Relaxed structures from a DFT study of interstitial H in SiGe (F-43m); an ordered alloy

They can include metastable forms, forms that only their symmetry keeps from distorting, and reference structures, such as a clean host or a free molecule. Many lattices were held, and may come from another functional. Learned potentials proposed many of the starting structures, and made any amorphous part.

A supercell with the defect (32 Ge, 1 H and 32 Si atoms, charge +1), relaxed in r2SCAN:
65
Lattice="-0.0001 0 -11.0936 11.0935 0 0.0001 0 -11.0935 0" pbc="T T T"
Si 7.156 -4.383 -9.904
Si 4.096 -1.323 -9.766
Si 1.379 -9.699 -9.719
Si 6.933 -9.7 -9.709
Si 9.743 -6.969 -9.726
Si 4.16 -6.938 -9.7
Si 1.38 -4.16 -9.71
Si 9.711 -1.387 -9.7
H 6.304 -3.533 -8.918
Ge 2.747 -11.067 -8.304
Ge 8.319 -11.087 -8.33
Ge 0.014 -8.334 -8.311
Ge 5.548 -8.323 -8.321
Ge 8.391 -5.617 -8.291
Ge 2.767 -5.546 -8.33
Ge 0.003 -2.774 -8.321
Ge 5.277 -2.504 -8.081
Si 4.156 -9.694 -6.931
Si 9.705 -9.708 -6.935
Si 1.388 -6.932 -6.935
Si 6.93 -6.945 -6.933
Si 4.095 -4.18 -6.87
Si 9.719 -4.157 -6.933
Si 1.374 -1.383 -6.931
Si 6.954 -1.322 -6.87
Ge 5.529 -11.057 -5.511
Ge 11.088 -11.091 -5.544
Ge 2.771 -8.315 -5.544
Ge 8.324 -8.324 -5.544
Ge 0.004 -5.55 -5.545
Ge 5.561 -5.546 -5.543
Ge 2.737 -2.756 -5.511
Ge 8.319 -2.788 -5.543
Si 1.384 -9.704 -4.162
Si 4.161 -6.931 -4.166
Si 9.71 -6.937 -4.165
Si 6.934 -4.161 -4.155
Si 9.704 -1.388 -4.165
Si 6.937 -9.696 -4.148
Si 1.375 -4.164 -4.148
Si 4.151 -1.378 -4.149
Ge 2.766 -11.087 -2.768
Ge 0.002 -8.321 -2.775
Ge 5.544 -8.322 -2.781
Ge 8.326 -5.553 -2.781
Ge 2.777 -5.548 -2.775
Ge 0.002 -2.771 -2.781
Ge 5.545 -2.772 -2.78
Ge 8.322 -0.003 -2.775
Si 4.155 -9.698 -1.393
Si 9.708 -9.711 -1.394
Si 6.942 -6.955 -1.412
Si 1.391 -6.935 -1.394
Si 4.159 -4.15 -1.398
Si 9.729 -4.168 -1.412
Si 1.377 -1.382 -1.393
Si 6.924 -1.386 -1.398
Ge 5.558 -11.075 -0.013
Ge 2.774 -8.316 0
Ge 8.324 -8.33 -0.008
Ge 0.01 -5.551 -0.008
Ge 5.525 -5.592 -0.049
Ge 2.755 -2.784 -0.013
Ge 8.366 -2.752 -0.048
Ge 11.089 -0.001 0

A supercell with the defect (32 Ge, 1 H and 32 Si atoms, charge +1), relaxed in PBEsol:
65
Lattice="-0.0001 0 -11.0936 11.0935 0 0.0001 0 -11.0935 0" pbc="T T T"
Si 7.163 -4.39 -9.905
Si 4.099 -1.326 -9.78
Si 1.382 -9.702 -9.719
Si 6.933 -9.699 -9.711
Si 9.748 -6.975 -9.731
Si 4.159 -6.937 -9.7
Si 1.379 -4.159 -9.711
Si 9.71 -1.385 -9.7
H 6.347 -3.575 -8.831
Ge 2.754 -11.074 -8.307
Ge 8.318 -11.086 -8.33
Ge 0.017 -8.337 -8.309
Ge 5.547 -8.323 -8.322
Ge 8.4 -5.627 -8.291
Ge 2.766 -5.545 -8.331
Ge 0.003 -2.774 -8.322
Ge 5.272 -2.499 -8.084
Si 4.157 -9.696 -6.933
Si 9.704 -9.708 -6.936
Si 1.388 -6.931 -6.936
Si 6.93 -6.946 -6.935
Si 4.091 -4.178 -6.869
Si 9.719 -4.157 -6.935
Si 1.375 -1.383 -6.933
Si 6.951 -1.317 -6.869
Ge 5.53 -11.053 -5.508
Ge 11.09 -11.09 -5.546
Ge 2.771 -8.316 -5.547
Ge 8.323 -8.323 -5.544
Ge 0.004 -5.55 -5.544
Ge 5.562 -5.544 -5.546
Ge 2.733 -2.757 -5.509
Ge 8.317 -2.788 -5.546
Si 1.383 -9.703 -4.164
Si 4.161 -6.93 -4.17
Si 9.709 -6.936 -4.166
Si 6.933 -4.16 -4.156
Si 4.15 -1.377 -4.151
Si 9.704 -1.388 -4.17
Si 6.937 -9.692 -4.146
Si 1.371 -4.163 -4.145
Ge 2.765 -11.085 -2.77
Ge 0.001 -8.321 -2.775
Ge 5.543 -8.317 -2.78
Ge 8.325 -5.551 -2.781
Ge 2.777 -5.55 -2.778
Ge 5.544 -2.77 -2.783
Ge 11.09 -2.77 -2.78
Ge 8.323 -0.004 -2.778
Si 4.151 -9.694 -1.395
Si 9.707 -9.71 -1.396
Si 1.39 -6.933 -1.396
Si 6.94 -6.95 -1.41
Si 9.723 -4.166 -1.41
Si 4.156 -4.149 -1.402
Si 1.374 -1.378 -1.395
Si 6.922 -1.383 -1.402
Ge 5.558 -11.07 -0.019
Ge 11.088 -11.092 0
Ge 2.772 -8.314 0
Ge 8.322 -8.329 -0.01
Ge 5.52 -5.588 -0.048
Ge 0.009 -5.549 -0.01
Ge 2.75 -2.785 -0.019
Ge 8.362 -2.746 -0.048

A supercell with the defect (32 Ge, 1 H and 32 Si atoms, charge +1), relaxed in RPBE:
65
Lattice="-0.0001 0 -11.0936 11.0935 0 0.0001 0 -11.0935 0" pbc="T T T"
Si 7.161 -4.387 -9.904
Si 4.098 -1.325 -9.777
Si 1.381 -9.701 -9.719
Si 6.933 -9.699 -9.71
Si 9.746 -6.973 -9.729
Si 4.159 -6.937 -9.7
Si 1.379 -4.16 -9.71
Si 9.71 -1.386 -9.7
H 6.33 -3.559 -8.875
Ge 2.752 -11.072 -8.307
Ge 8.319 -11.086 -8.331
Ge 0.016 -8.336 -8.31
Ge 5.547 -8.323 -8.322
Ge 8.398 -5.624 -8.289
Ge 2.766 -5.545 -8.331
Ge 0.003 -2.773 -8.322
Ge 5.271 -2.498 -8.08
Si 4.157 -9.696 -6.933
Si 9.704 -9.708 -6.935
Si 1.388 -6.931 -6.936
Si 6.93 -6.946 -6.934
Si 4.093 -4.182 -6.869
Si 9.719 -4.157 -6.934
Si 1.376 -1.383 -6.933
Si 6.955 -1.32 -6.869
Ge 5.531 -11.055 -5.509
Ge 11.089 -11.09 -5.546
Ge 2.77 -8.316 -5.546
Ge 8.324 -8.323 -5.544
Ge 0.004 -5.55 -5.544
Ge 5.562 -5.545 -5.544
Ge 2.734 -2.757 -5.509
Ge 8.318 -2.789 -5.544
Si 1.383 -9.703 -4.163
Si 4.161 -6.931 -4.168
Si 9.709 -6.936 -4.165
Si 6.933 -4.16 -4.155
Si 4.151 -1.378 -4.151
Si 9.704 -1.388 -4.168
Si 6.938 -9.693 -4.146
Si 1.373 -4.165 -4.146
Ge 2.766 -11.086 -2.769
Ge 0.001 -8.321 -2.775
Ge 5.543 -8.319 -2.78
Ge 8.325 -5.552 -2.78
Ge 2.777 -5.549 -2.777
Ge 5.544 -2.771 -2.782
Ge 11.092 -2.77 -2.781
Ge 8.323 -0.004 -2.777
Si 4.153 -9.696 -1.395
Si 9.707 -9.71 -1.395
Si 6.94 -6.951 -1.41
Si 1.39 -6.934 -1.395
Si 9.725 -4.167 -1.41
Si 4.157 -4.149 -1.401
Si 1.375 -1.379 -1.395
Si 6.922 -1.384 -1.401
Ge 5.559 -11.071 -0.017
Ge 2.773 -8.315 0
Ge 8.322 -8.328 -0.009
Ge 5.52 -5.59 -0.049
Ge 0.008 -5.549 -0.009
Ge 2.751 -2.785 -0.017
Ge 8.363 -2.747 -0.048
Ge 11.088 0.001 0
